Relaxed structures: Pnma PdSi(111) on P-3m1 PtSe2(0001)

2 cells of PdSi(111) on 7 of PtSe2(0001), with [1-10] along [1-100]; the film is strained by −1.1% and −4.4% in the plane and +2.5% along its normal. The learned potential PET-MAD placed the film on the substrate, for up to three pairs of terminations. DFT then relaxed up to 6 Å on each side of the interface, with the rest of the substrate held and the rest of the film rigid, and the same atoms of each slab alone.

The interface (40 Pd, 21 Pt, 42 Se and 40 Si atoms), relaxed in r2SCAN+rVV10:
143
Lattice="0 6.461 0 -13.056 -3.2305 0 0 0 40.96" pbc="T T F"
Se -11.186 -2.155 6.686
Se -13.051 1.076 6.686
Se -9.32 1.076 6.686
Se -5.59 1.076 6.686
Se -1.86 1.076 6.686
Se -7.455 4.306 6.686
Se -3.725 4.306 6.686
Pt -11.186 -0.001 7.991
Pt -7.455 -0.001 7.991
Pt -3.725 -0.001 7.991
Pt -13.051 3.23 7.991
Pt -9.32 3.23 7.991
Pt -5.59 3.23 7.991
Pt -1.86 3.23 7.991
Se -13.053 -1.078 9.277
Se -9.323 -1.078 9.277
Se -5.593 -1.078 9.277
Se -11.188 2.153 9.277
Se -7.458 2.153 9.277
Se -3.728 2.153 9.277
Se -1.863 5.383 9.277
Se -11.191 -2.154 11.977
Se -9.326 1.077 11.977
Se -5.595 1.077 11.977
Se -1.865 1.077 11.977
Se -7.461 4.307 11.977
Se -3.73 4.307 11.977
Se 0 4.307 11.977
Pt -11.191 0 13.28
Pt -7.461 0 13.28
Pt -3.73 0 13.28
Pt 0 0 13.28
Pt -9.326 3.231 13.28
Pt -5.595 3.231 13.28
Pt -1.865 3.231 13.28
Se -9.326 -1.077 14.583
Se -5.595 -1.077 14.583
Se -11.191 2.154 14.583
Se -7.461 2.154 14.583
Se -3.73 2.154 14.583
Se 0 2.154 14.583
Se -1.865 5.384 14.583
Se -5.583 1.073 17.131
Se -3.691 4.299 17.129
Se -1.803 1.032 17.211
Se -13.031 1.067 17.243
Se -7.486 4.289 17.186
Se -11.164 -2.19 17.338
Se -9.387 1.117 17.269
Pt -7.463 0.012 18.43
Pt -3.719 -0.003 18.45
Pt -5.565 3.216 18.421
Pt -1.862 3.197 18.47
Pt -11.207 -0.008 18.58
Pt -13.041 3.192 18.598
Pt -9.295 3.224 18.621
Se -5.61 -1.083 19.655
Se -7.39 2.138 19.846
Se -3.728 2.135 19.778
Se -1.902 5.305 19.807
Se -9.242 -1.003 19.871
Se -0.059 2.176 19.886
Se -11.239 2.096 19.975
Pd -12.29 0.413 21.893
Pd -5.829 -1.194 22.049
Pd -8.497 -0.255 22.215
Pd -1.848 4.743 22.241
Si -7.897 2.036 22.626
Si -1.398 0.5 22.85
Si -4.845 0.545 23.192
Si -11.431 2.114 23.237
Pd -3.092 2.163 23.183
Pd -9.642 3.685 23.181
Si -3.984 4.438 23.203
Si -10.543 -0.448 23.253
Pd -12.282 -2.034 23.544
Pd -5.765 2.803 23.52
Si -0.838 3.014 23.608
Si -7.432 4.536 23.643
Pd -6.953 0.451 24.443
Pd -0.434 5.346 24.557
Pd -3.044 -0.269 24.73
Pd -9.582 1.311 24.718
Si -2.609 2.093 25.517
Si -9.13 3.687 25.51
Pd -10.766 -1.035 25.777
Pd -4.251 3.812 25.757
Si -12.584 -2.601 25.946
Si -5.12 -0.251 25.947
Si -6.076 2.21 25.894
Si -11.625 1.356 25.962
Pd -0.377 2.981 26.117
Pd -6.903 4.585 26.126
Si -8.547 -0.151 26.369
Si -2.053 4.687 26.386
Pd -1.63 0.604 27.137
Pd -8.159 2.21 27.136
Pd -4.253 1.504 27.462
Pd -10.781 3.119 27.462
Si -10.332 -0.974 28.204
Si -3.804 3.871 28.204
Pd -5.487 -0.895 28.457
Pd -12.015 0.72 28.457
Si -0.741 2.338 28.614
Si -7.269 3.954 28.614
Si -6.335 1.516 28.667
Si -12.863 3.131 28.667
Pd -8.115 -0.099 28.826
Pd -1.587 4.747 28.826
Si -3.27 -0.015 29.078
Si -9.798 1.6 29.078
Pd -2.811 2.355 29.817
Pd -9.339 3.97 29.817
Pd -11.961 -1.611 30.109
Pd -5.433 3.234 30.109
Si -4.999 -0.866 30.897
Si -11.527 0.749 30.897
Pd -6.654 0.823 31.047
Pd -0.126 5.668 31.047
Si -8.406 -0.794 31.358
Si -0.958 1.633 31.397
Si -7.486 3.248 31.397
Si -1.878 4.052 31.358
Pd -2.752 0.009 31.462
Pd -9.28 1.624 31.462
Si -4.454 1.699 31.727
Si -10.982 3.314 31.727
Pd -10.538 -0.768 32.412
Pd -4.01 4.078 32.412
Pd -6.591 -1.44 32.921
Pd -0.063 3.405 32.921
Si -6.138 0.833 33.566
Si -12.666 2.448 33.566
Pd -1.199 0.988 33.76
Pd -7.727 2.603 33.76
Si -2.871 -0.694 34.031
Si -9.399 0.921 34.031
Pd -3.859 1.591 34.016
Pd -10.387 3.207 34.016
Si -8.75 -1.409 34.08
Si -2.221 3.437 34.08
Si -12.04 -1.555 34.333
Si -5.512 3.291 34.333

The strained slab of Pnma PdSi(111) alone (40 Pd and 40 Si atoms), relaxed in r2SCAN+rVV10:
80
Lattice="0 6.461 0 -13.056 -3.2305 0 0 0 25.6" pbc="T T F"
Pd -5.78 -1.252 6.627
Pd -12.308 0.363 6.627
Pd -8.402 -0.234 6.934
Pd -1.874 4.612 6.934
Si -1.379 0.429 7.332
Si -7.907 2.044 7.333
Si -10.505 -0.467 7.82
Si -4.847 0.493 7.796
Si -11.375 2.108 7.796
Pd -3.078 2.093 7.833
Pd -9.605 3.709 7.833
Si -3.978 4.378 7.82
Pd -12.263 -2.092 8.141
Pd -5.735 2.754 8.141
Si -0.841 2.9 8.248
Si -7.369 4.516 8.248
Pd -6.921 0.456 9.15
Pd -0.393 5.302 9.15
Pd -3.04 -0.299 9.361
Pd -9.568 1.316 9.361
Si -2.582 2.041 10.15
Si -9.11 3.657 10.15
Pd -10.742 -1.064 10.37
Pd -4.213 3.782 10.37
Si -12.56 -2.643 10.536
Si -6.032 2.203 10.536
Si -5.091 -0.292 10.582
Si -11.619 1.323 10.582
Pd -0.352 2.941 10.735
Pd -6.88 4.556 10.735
Si -8.542 -0.187 10.992
Si -2.014 4.658 10.992
Pd -1.597 0.561 11.769
Pd -8.124 2.176 11.769
Pd -4.216 1.459 12.08
Pd -10.744 3.074 12.08
Si -10.295 -1.019 12.822
Si -3.767 3.826 12.822
Pd -5.45 -0.94 13.075
Pd -11.978 0.675 13.075
Si -0.704 2.293 13.233
Si -7.232 3.909 13.233
Si -6.298 1.471 13.286
Si -12.826 3.086 13.286
Pd -8.078 -0.144 13.444
Pd -1.55 4.702 13.444
Si -3.233 -0.06 13.696
Si -9.761 1.555 13.696
Pd -2.774 2.31 14.435
Pd -9.302 3.925 14.435
Pd -11.924 -1.656 14.728
Pd -5.396 3.189 14.728
Si -4.962 -0.911 15.516
Si -11.49 0.704 15.516
Pd -6.617 0.778 15.665
Pd -0.089 5.623 15.665
Si -8.369 -0.839 15.976
Si -0.921 1.588 16.015
Si -7.449 3.203 16.015
Si -1.841 4.007 15.976
Pd -2.715 -0.036 16.08
Pd -9.243 1.579 16.08
Si -4.417 1.654 16.345
Si -10.945 3.269 16.345
Pd -10.501 -0.813 17.03
Pd -3.973 4.033 17.03
Pd -6.554 -1.485 17.54
Pd -0.026 3.36 17.54
Si -6.101 0.788 18.184
Si -12.629 2.403 18.184
Pd -1.162 0.943 18.379
Pd -7.69 2.558 18.379
Si -9.362 0.876 18.649
Pd -3.822 1.546 18.635
Pd -10.35 3.162 18.635
Si -2.834 5.722 18.649
Si -8.713 -1.454 18.698
Si -2.184 3.392 18.698
Si -12.003 -1.6 18.952
Si -5.475 3.246 18.952

The interface (40 Pd, 21 Pt, 42 Se and 40 Si atoms), relaxed in r2SCAN+rVV10:
143
Lattice="0 6.461 0 -13.056 -3.2305 0 0 0 40.96" pbc="T T F"
Se -11.186 -2.155 6.662
Se -13.051 1.076 6.662
Se -9.32 1.076 6.662
Se -5.59 1.076 6.662
Se -1.86 1.076 6.662
Se -7.455 4.306 6.662
Se -3.725 4.306 6.662
Pt -11.186 -0.001 7.967
Pt -7.455 -0.001 7.967
Pt -3.725 -0.001 7.967
Pt -13.051 3.23 7.967
Pt -9.32 3.23 7.967
Pt -5.59 3.23 7.967
Pt -1.86 3.23 7.967
Se -13.053 -1.078 9.253
Se -9.323 -1.078 9.253
Se -5.593 -1.078 9.253
Se -11.188 2.153 9.253
Se -7.458 2.153 9.253
Se -3.728 2.153 9.253
Se -1.863 5.383 9.253
Se -11.191 -2.154 11.953
Se -9.326 1.077 11.953
Se -5.595 1.077 11.953
Se -1.865 1.077 11.953
Se -7.461 4.307 11.953
Se -3.73 4.307 11.953
Se 0 4.307 11.953
Pt -11.191 0 13.256
Pt -7.461 0 13.256
Pt -3.73 0 13.256
Pt 0 0 13.256
Pt -9.326 3.231 13.256
Pt -5.595 3.231 13.256
Pt -1.865 3.231 13.256
Se -9.326 -1.077 14.558
Se -5.595 -1.077 14.558
Se -11.191 2.154 14.558
Se -7.461 2.154 14.558
Se -3.73 2.154 14.558
Se 0 2.154 14.558
Se -1.865 5.384 14.558
Se -5.565 1.056 17.058
Se -7.438 4.287 17.062
Se -11.199 -2.173 17.22
Se -9.351 1.087 17.156
Se -1.788 1.123 17.239
Se -3.633 4.281 17.152
Se -13.022 1.04 17.26
Pt -7.447 -0.004 18.356
Pt -3.699 0.005 18.402
Pt -9.279 3.242 18.445
Pt -5.572 3.191 18.36
Pt -13.039 -3.222 18.546
Pt -11.136 -0.036 18.516
Pt -1.836 3.233 18.585
Se -5.566 -1.103 19.579
Se -7.417 2.122 19.716
Se -9.224 -1.079 19.762
Se -3.81 2.095 19.795
Se -12.996 -1.067 19.923
Se -11.159 2.22 19.88
Se -1.877 5.432 19.859
Pd -11.769 0.455 21.823
Pd -5.223 -0.986 21.949
Si -4.591 1.302 22.253
Si -11.174 2.781 22.335
Si -1.59 5.993 22.529
Pd -12.889 -2.027 22.597
Si -7.452 -1.174 22.682
Si -8.061 1.168 22.712
Pd -6.346 2.923 22.731
Si -0.877 3.688 22.781
Pd -9.008 3.544 23.016
Pd -2.446 1.969 23.071
Si -4.047 3.74 23.148
Si -10.589 -1.149 23.167
Pd -3.547 -0.408 23.993
Pd -10.131 1.183 23.988
Pd -6.194 0.495 24.262
Pd -12.746 2.1 24.287
Si -12.341 -1.997 24.966
Si -5.807 2.846 25.041
Pd -0.925 2.952 25.318
Pd -7.463 4.563 25.301
Si -8.285 0.483 25.449
Si -2.735 1.347 25.449
Si -9.27 2.959 25.433
Si -1.768 5.335 25.482
Pd -10.118 -1.111 25.668
Pd -3.582 3.726 25.664
Si -5.225 -1.007 25.878
Si -11.761 0.613 25.893
Pd -4.825 1.354 26.67
Pd -11.35 2.987 26.66
Pd -0.915 0.635 26.969
Pd -7.449 2.243 26.972
Si -0.467 3.025 27.724
Si -6.995 4.64 27.724
Pd -8.678 -0.127 27.977
Pd -2.15 4.719 27.977
Si -10.459 -1.739 28.134
Si -3.931 3.107 28.134
Si -2.997 0.669 28.187
Si -9.525 2.284 28.187
Pd -4.778 -0.946 28.346
Pd -11.306 0.669 28.346
Si -6.461 0.753 28.598
Si -12.989 2.368 28.598
Pd -12.539 -1.727 29.33
Pd -6.011 3.119 29.33
Pd -2.101 2.387 29.639
Pd -8.629 4.003 29.639
Si -8.177 -0.089 30.394
Si -1.649 4.757 30.394
Pd -3.317 -0.011 30.601
Pd -9.845 1.604 30.601
Si -11.629 -0.002 30.837
Si -5.101 4.844 30.837
Si -10.709 -2.48 30.869
Si -4.181 2.365 30.869
Pd -5.956 0.774 31.012
Pd -12.484 2.389 31.012
Si -1.11 0.863 31.258
Si -7.638 2.478 31.258
Pd -7.198 -1.634 31.933
Pd -0.67 3.212 31.933
Pd -9.807 -0.735 32.249
Pd -3.279 4.111 32.249
Si -2.806 0.017 33.099
Si -9.334 1.632 33.099
Pd -4.395 1.759 33.3
Pd -10.923 3.374 33.3
Si -11.88 -0.665 33.545
Pd -0.521 0.824 33.549
Pd -7.049 2.439 33.549
Si -5.352 4.181 33.545
Si -5.992 0.028 33.665
Si -12.519 1.644 33.665
Si -2.188 2.514 33.954
Si -8.716 4.129 33.954
Pd -8.206 -0.053 34.367
Pd -1.678 4.793 34.367

The strained slab of Pnma PdSi(111) alone (40 Pd and 40 Si atoms), relaxed in r2SCAN+rVV10:
80
Lattice="0 6.461 0 -13.056 -3.2305 0 0 0 25.6" pbc="T T F"
Pd -5.183 -1.082 6.556
Pd -11.711 0.533 6.556
Si -4.666 1.202 6.928
Si -11.194 2.817 6.928
Si -7.395 -1.23 7.236
Si -0.867 3.615 7.236
Pd -12.867 -1.966 7.402
Si -8.006 1.111 7.374
Pd -6.339 2.879 7.402
Si -1.478 5.956 7.374
Pd -2.467 1.908 7.613
Pd -8.995 3.523 7.613
Si -10.566 -1.16 7.772
Si -4.037 3.686 7.772
Pd -3.548 -0.439 8.661
Pd -10.076 1.177 8.662
Pd -6.169 0.499 8.978
Pd -12.697 2.115 8.979
Si -12.283 -2.016 9.687
Si -5.755 2.829 9.687
Pd -0.89 2.931 9.921
Pd -7.418 4.547 9.921
Si -2.695 1.347 10.045
Si -9.223 2.962 10.046
Si -8.271 0.46 10.119
Si -1.743 5.306 10.119
Pd -10.072 -1.137 10.323
Pd -3.544 3.709 10.323
Si -5.199 -1.041 10.537
Si -11.727 0.575 10.538
Pd -4.763 1.329 11.33
Pd -11.291 2.945 11.33
Pd -0.867 0.595 11.605
Pd -7.395 2.21 11.605
Si -0.406 2.979 12.365
Si -6.934 4.595 12.365
Pd -8.617 -0.172 12.618
Pd -2.089 4.673 12.618
Si -10.398 -1.784 12.775
Si -2.937 0.624 12.828
Si -9.464 2.239 12.828
Si -3.87 3.062 12.775
Pd -4.717 -0.991 12.987
Pd -11.245 0.624 12.987
Si -6.4 0.708 13.239
Si -12.928 2.323 13.239
Pd -12.478 -1.772 13.971
Pd -5.95 3.074 13.971
Pd -2.04 2.342 14.28
Pd -8.568 3.958 14.28
Si -8.116 -0.134 15.035
Si -1.588 4.712 15.035
Pd -3.256 -0.056 15.242
Pd -9.784 1.559 15.242
Si -10.648 -2.526 15.51
Si -11.568 -0.047 15.478
Si -4.12 2.32 15.51
Si -5.04 4.799 15.478
Pd -5.895 0.728 15.653
Pd -12.423 2.344 15.653
Si -1.049 0.818 15.899
Si -7.577 2.433 15.899
Pd -7.137 -1.679 16.574
Pd -0.609 3.167 16.574
Pd -9.746 -0.78 16.89
Pd -3.218 4.066 16.89
Si -2.745 -0.028 17.74
Si -9.273 1.587 17.74
Pd -4.334 1.714 17.941
Pd -10.862 3.329 17.941
Si -11.819 -0.71 18.187
Pd -0.46 0.778 18.19
Pd -6.988 2.394 18.19
Si -5.291 4.136 18.187
Si -5.931 -0.017 18.306
Si -12.459 1.599 18.306
Si -2.128 2.469 18.595
Si -8.656 4.084 18.595
Pd -8.145 -0.098 19.008
Pd -1.617 4.748 19.008

The interface (40 Pd, 21 Pt, 42 Se and 40 Si atoms), relaxed in r2SCAN+rVV10:
143
Lattice="0 6.461 0 -13.056 -3.2305 0 0 0 40.96" pbc="T T F"
Se -11.186 -2.155 6.675
Se -13.051 1.076 6.675
Se -9.32 1.076 6.675
Se -5.59 1.076 6.675
Se -1.86 1.076 6.675
Se -7.455 4.306 6.675
Se -3.725 4.306 6.675
Pt -11.186 -0.001 7.98
Pt -7.455 -0.001 7.98
Pt -3.725 -0.001 7.98
Pt -13.051 3.23 7.98
Pt -9.32 3.23 7.98
Pt -5.59 3.23 7.98
Pt -1.86 3.23 7.98
Se -13.053 -1.078 9.266
Se -9.323 -1.078 9.266
Se -5.593 -1.078 9.266
Se -11.188 2.153 9.266
Se -7.458 2.153 9.266
Se -3.728 2.153 9.266
Se -1.863 5.383 9.266
Se -11.191 -2.154 11.966
Se -9.326 1.077 11.966
Se -5.595 1.077 11.966
Se -1.865 1.077 11.966
Se -7.461 4.307 11.966
Se -3.73 4.307 11.966
Se 0 4.307 11.966
Pt -11.191 0 13.269
Pt -7.461 0 13.269
Pt -3.73 0 13.269
Pt 0 0 13.269
Pt -9.326 3.231 13.269
Pt -5.595 3.231 13.269
Pt -1.865 3.231 13.269
Se -9.326 -1.077 14.572
Se -5.595 -1.077 14.572
Se -11.191 2.154 14.572
Se -7.461 2.154 14.572
Se -3.73 2.154 14.572
Se 0 2.154 14.572
Se -1.865 5.384 14.572
Se -11.148 -2.142 17.149
Se -9.348 1.051 17.136
Se -5.611 1.089 17.129
Se -1.858 1.126 17.161
Se -7.391 4.271 17.152
Se -3.75 4.314 17.162
Se -0.036 4.358 17.177
Pt -11.195 0.007 18.44
Pt -7.444 -0.021 18.419
Pt -3.749 0.053 18.426
Pt -9.291 3.198 18.423
Pt -13.038 -3.166 18.462
Pt -5.576 3.21 18.497
Pt -1.854 3.249 18.491
Se -11.153 2.185 19.748
Se -9.235 -1.152 19.812
Se -12.988 -1.066 19.812
Se -5.567 -1.006 19.793
Se -7.479 2.071 19.767
Se -3.729 2.157 19.839
Se -1.903 5.511 19.755
Si -8.606 -1.941 22.046
Si -2.005 -0.446 22.087
Si -11.995 -1.824 22.163
Si -5.465 -0.278 22.19
Si -4.729 2.097 22.23
Si -8.002 1.912 22.348
Pd -10.301 2.77 22.262
Pd -3.771 4.375 22.393
Si -11.209 0.46 22.482
Pd -12.908 2.093 22.727
Si -1.483 3.548 22.74
Pd -6.423 3.724 22.663
Pd -7.518 -0.238 23.425
Pd -0.979 1.323 23.478
Pd -3.621 0.417 23.785
Pd -10.109 -1.25 23.9
Si -9.732 2.84 24.604
Si -3.198 4.472 24.678
Pd -11.386 1.144 24.948
Pd -4.853 2.761 24.91
Si -12.24 -1.243 25.045
Si -5.717 0.388 25.042
Si -6.672 4.42 24.992
Si -0.144 6.015 25.037
Pd -7.506 2.03 25.173
Pd -0.979 3.606 25.272
Si -9.1 0.278 25.438
Si -2.611 1.868 25.434
Pd -8.736 -2.111 26.263
Pd -2.23 -0.47 26.263
Pd -11.361 3.47 26.56
Pd -4.84 5.087 26.564
Si -10.914 1.081 27.308
Si -4.386 2.697 27.308
Pd -12.597 -0.613 27.561
Pd -6.069 1.003 27.561
Si -7.85 2.615 27.718
Si -1.322 4.23 27.718
Si -6.916 -1.409 27.771
Si -0.389 0.206 27.771
Pd -8.697 0.206 27.93
Pd -2.169 1.821 27.93
Si -10.38 -1.493 28.182
Si -3.852 0.122 28.182
Pd -9.934 2.602 28.923
Pd -3.405 4.217 28.923
Pd -12.544 1.713 29.244
Pd -6.016 3.328 29.244
Si -12.105 -0.65 29.985
Si -5.577 0.965 29.985
Pd -7.246 -0.736 30.239
Pd -0.718 0.879 30.239
Si -9.032 0.884 30.423
Si -2.504 2.499 30.423
Si -8.115 3.353 30.415
Si -1.587 4.968 30.415
Pd -9.895 -1.504 30.581
Pd -3.367 0.111 30.581
Si -11.555 3.234 30.839
Si -5.027 4.849 30.839
Pd -11.094 0.874 31.595
Pd -4.566 2.489 31.595
Pd -7.179 1.642 31.797
Pd -0.651 3.258 31.797
Si -6.753 -0.751 32.734
Si -0.225 0.864 32.734
Pd -8.381 3.955 32.799
Pd -1.853 5.57 32.799
Si -10.136 -0.885 33.106
Si -3.607 0.73 33.106
Si -9.259 1.675 33.127
Si -2.731 3.291 33.127
Pd -11.033 3.27 33.155
Pd -4.505 4.885 33.155
Si -12.744 1.584 33.572
Si -6.216 3.199 33.572
Pd -12.223 -0.667 34.048
Pd -5.695 0.948 34.048
Pd -8.357 -0.052 34.353
Pd -1.829 1.563 34.353

The strained slab of Pnma PdSi(111) alone (40 Pd and 40 Si atoms), relaxed in r2SCAN+rVV10:
80
Lattice="0 6.461 0 -13.056 -3.2305 0 0 0 25.6" pbc="T T F"
Si -8.609 -1.955 6.596
Si -2.081 -0.34 6.596
Si -11.906 -1.8 6.866
Si -5.378 -0.185 6.866
Si -11.242 0.549 6.925
Si -4.714 2.164 6.925
Pd -10.277 2.812 6.956
Pd -3.749 4.427 6.956
Pd -12.924 2.201 7.193
Pd -6.397 3.816 7.193
Si -7.996 2.014 7.311
Si -1.468 3.629 7.311
Pd -7.513 -0.227 8.07
Pd -0.985 1.389 8.07
Pd -10.105 -1.197 8.519
Pd -3.577 0.418 8.519
Si -9.688 2.903 9.242
Si -3.16 4.518 9.242
Pd -11.368 1.195 9.52
Pd -4.84 2.81 9.52
Si -12.232 -1.2 9.627
Si -5.704 0.415 9.627
Si -6.658 4.422 9.552
Si -0.13 6.037 9.552
Pd -7.479 2.029 9.886
Pd -0.951 3.644 9.886
Si -9.118 0.315 10.063
Si -2.59 1.931 10.063
Pd -8.706 -2.044 10.878
Pd -2.178 -0.429 10.878
Pd -11.341 3.534 11.146
Pd -4.813 5.149 11.146
Si -10.873 1.145 11.911
Si -4.346 2.76 11.911
Pd -12.556 -0.549 12.164
Pd -6.028 1.066 12.164
Si -7.81 2.678 12.322
Si -1.282 4.293 12.322
Si -6.876 -1.345 12.375
Si -0.348 0.27 12.375
Pd -8.656 0.27 12.533
Pd -2.128 1.885 12.533
Si -10.34 -1.43 12.785
Si -3.812 0.186 12.785
Pd -9.893 2.665 13.527
Pd -3.365 4.281 13.527
Pd -12.503 1.776 13.848
Pd -5.975 3.391 13.848
Si -12.065 -0.587 14.588
Si -5.537 1.028 14.588
Pd -7.206 -0.672 14.843
Pd -0.678 0.943 14.843
Si -8.992 0.948 15.026
Si -2.464 2.563 15.026
Si -8.074 3.416 15.019
Si -1.546 5.032 15.019
Pd -9.855 -1.44 15.185
Pd -3.327 0.175 15.185
Si -11.514 3.297 15.443
Si -4.986 4.913 15.443
Pd -11.053 0.937 16.198
Pd -4.526 2.553 16.198
Pd -7.139 1.706 16.4
Pd -0.611 3.321 16.4
Si -6.713 -0.688 17.337
Si -0.185 0.928 17.337
Pd -8.341 4.018 17.403
Pd -1.813 5.633 17.403
Si -10.095 -0.821 17.71
Si -3.567 0.794 17.71
Si -9.219 1.739 17.731
Si -2.691 3.354 17.731
Pd -10.992 3.333 17.759
Pd -4.465 4.949 17.759
Si -12.704 1.647 18.175
Si -6.176 3.263 18.175
Pd -12.182 -0.603 18.652
Pd -5.654 1.012 18.652
Pd -8.317 0.012 18.957
Pd -1.789 1.627 18.957
